Relaxed structures: amorphous Zr71Ti29 oxide

A learned potential made each cell by melting and quenching, and DFT then relaxed it at 0 K.

A cell of the glass, with its volume free (O68Ti10Zr24), relaxed in r2SCAN+rVV10:
102
Lattice="10.6641 0 0 0 10.6641 0 0 0 10.6641" pbc="T T T"
O 1.629 3.059 0.067
O 7.183 2.559 0.154
Ti 0.33 7.556 0.308
O 4.389 2.714 0.395
Zr 3.633 7.382 0.388
Zr 7.467 7.245 0.937
O 9.454 3.87 0.972
O 9.491 6.871 1.038
Ti 0.39 0.326 1.075
Zr 3.979 0.718 1.072
Zr 7.602 0.421 1.186
O 6.761 5.245 1.181
O 4.036 5.507 1.196
O 0.447 9.198 1.218
Zr 2.956 3.754 1.47
Ti 7.601 3.647 1.648
O 2.102 7.368 1.804
O 3.949 9.238 1.768
O 7.362 9.17 1.768
O 1.17 4.897 2.024
O 1.94 0.347 2.063
O 9.687 0.444 2.226
O 5.675 0.594 2.312
O 7.891 2.005 2.624
O 3.354 2.18 2.624
O 6.25 7.229 2.643
Ti 10.295 4.21 2.759
O 5.912 3.453 2.858
Zr 2.011 9.167 2.891
Zr 5.342 5.45 2.974
O 0.262 2.624 3.075
Zr 5.718 9.19 3.093
O 8.502 4.727 3.151
O 3.328 4.503 3.564
Zr 1.893 6.149 3.577
O 0.57 7.757 3.576
Ti 6.353 1.764 3.743
O 3.899 6.917 3.681
O 6.928 10.476 4.135
Zr 10.469 1.118 4.328
O 0.032 5.169 4.418
O 3.295 9.484 4.538
Zr 3.216 2.743 4.695
O 6.506 5.471 4.739
O 8.697 7.947 4.721
O 0.698 9.952 4.718
O 4.754 1.432 4.83
Zr 8.533 5.895 4.84
O 1.777 1.415 4.943
O 5.844 8.425 5.061
O 6.997 2.522 5.299
O 8.891 0.467 5.461
O 2.002 7.067 5.473
Zr 0.036 8.129 5.506
Zr 4.005 7.71 5.559
Zr 7.48 9.396 5.835
O 10.139 2.57 5.852
O 2.094 4.015 6.108
O 4.661 3.627 6.232
O 8.559 4.354 6.269
Zr 2.293 10.454 6.25
Ti 8.444 2.031 6.478
O 9.993 6.461 6.471
O 6.512 0.398 6.702
Ti 5.324 1.792 6.721
Zr 6.484 4.661 6.67
Zr 0.091 4.494 6.776
O 4.642 6.146 6.774
O 3.395 1.31 7.028
O 7.402 6.587 7.073
O 3.443 8.799 7.236
O 0.994 8.885 7.244
O 9.071 8.892 7.162
Ti 3.251 4.837 7.359
O 0.957 0.659 7.588
O 6.868 2.88 7.673
O 1.745 5.894 7.766
O 6.4 8.937 7.925
O 8.68 0.948 8.003
Ti 8.995 7.007 8.176
Ti 2.211 7.722 8.294
O 0.519 3.33 8.415
Zr 10.132 10.205 8.532
O 5.239 1.459 8.63
Zr 5.838 7.105 8.622
O 3.46 3.62 8.669
O 5.959 5.008 8.728
O 9.707 5.363 8.655
Zr 6.79 0.025 8.833
Zr 2.078 1.883 8.877
O 3.786 6.797 9.069
O 10.22 8.126 9.329
Zr 5.654 3.195 9.572
O 7.747 7.064 9.551
O 2.13 8.434 9.945
O 0.258 0.801 9.99
O 2.95 0.576 10.061
O 8.43 10.325 10.106
Zr 0.133 4.39 10.163
O 1.208 6.033 10.375
O 5.871 0.103 10.626
O 5.605 7.704 10.618

A cell of the glass, with its volume free (O68Ti10Zr24), relaxed in r2SCAN+rVV10:
102
Lattice="10.6596 0 0 0 10.6596 0 0 0 10.6596" pbc="T T T"
O 8.334 1.865 0.271
Ti 1.464 10.583 0.272
O 8.51 4.785 0.42
O 2.549 1.5 0.459
Zr 6.617 10.19 0.624
Ti 4.358 7.172 0.766
Zr 4.481 2.273 0.924
Ti 7.422 3.414 0.903
O 10.54 6.498 1.067
Zr 9.136 8.156 1.173
O 0.265 3.295 1.316
O 2.491 9.501 1.28
O 0.247 0.508 1.411
O 2.648 6.661 1.454
O 5.455 6.019 1.644
O 7.126 8.53 1.772
O 5.075 0.384 1.918
O 7.699 0.438 2.233
O 6.055 2.812 2.269
Zr 9.842 4.903 2.258
O 4.672 8.267 2.267
Zr 9.489 1.476 2.372
O 3.584 3.408 2.412
O 8.527 3.293 2.458
O 8.577 6.772 2.709
O 9.742 9.23 2.696
Zr 3.531 9.921 2.923
O 1.129 4.938 3.109
Zr 6.276 7.168 3.064
O 2.826 1.052 3.618
Zr 1.938 3.052 3.643
O 6.684 5.14 3.638
Zr 2.197 6.571 3.557
O 0.121 2.211 3.815
Zr 5.049 3.842 3.822
Zr 6.663 0.666 3.949
O 3.91 5.633 4.162
O 2.629 8.566 4.154
O 9.374 4.841 4.343
Zr 9.306 8.114 4.272
O 0.459 7.351 4.466
O 8.555 1.433 4.559
O 7.635 9.556 4.738
O 4.914 10.348 4.67
O 5.631 2.148 4.832
O 5.373 7.688 4.917
O 3.454 3.04 5.049
Ti 7.715 5.257 5.098
Ti 3.859 1.206 5.323
O 7.83 7.028 5.345
Zr 9.959 3.17 5.523
O 1.213 3.789 5.52
O 10.129 9.396 5.641
O 2.157 0.056 5.883
O 2.164 6.377 5.933
Zr 1.489 8.697 5.94
O 8.007 3.605 6.076
O 5.875 4.903 6.074
Zr 8.899 0.219 6.204
Zr 4.236 6.396 6.186
Zr 6.324 8.915 6.3
O 6.822 0.413 6.533
O 10.39 1.569 6.719
O 3.246 8.342 7.07
O 3.991 1.177 7.179
O 10.158 4.753 7.204
Zr 1.553 4.771 7.262
Ti 6.828 3.859 7.448
O 5.531 7.333 7.502
Zr 1.685 0.822 7.705
O 7.873 8.45 7.682
O 3.566 5.198 7.813
O 0.713 9.552 7.759
O 5.375 9.837 7.97
Ti 5.716 1.086 8.07
O 1.84 2.872 8.118
O 5.245 3.12 8.064
O 8.974 0.094 8.241
O 7.542 2.241 8.287
O 7.522 5.283 8.366
O 0.106 7.038 8.562
Ti 3.867 8.949 8.683
Zr 9.673 8.881 8.786
Zr 9.567 5.355 9.108
Zr 6.717 7.228 9.102
Ti 9.1 1.692 9.24
O 2.762 10.292 9.157
O 9.915 3.3 9.325
Ti 4.517 4.415 9.285
O 0.441 1.082 9.523
O 1.079 5.065 9.58
O 3.18 7.576 9.79
O 5.619 0.877 9.93
O 5.223 6.001 9.852
O 8.613 7.17 9.888
Zr 1.255 3.003 10.232
O 5.515 8.551 10.267
O 3.29 3.753 10.383
Zr 1.341 7.014 10.398
O 5.833 3.494 10.545
O 0.273 8.828 10.511
O 8.384 9.651 10.458
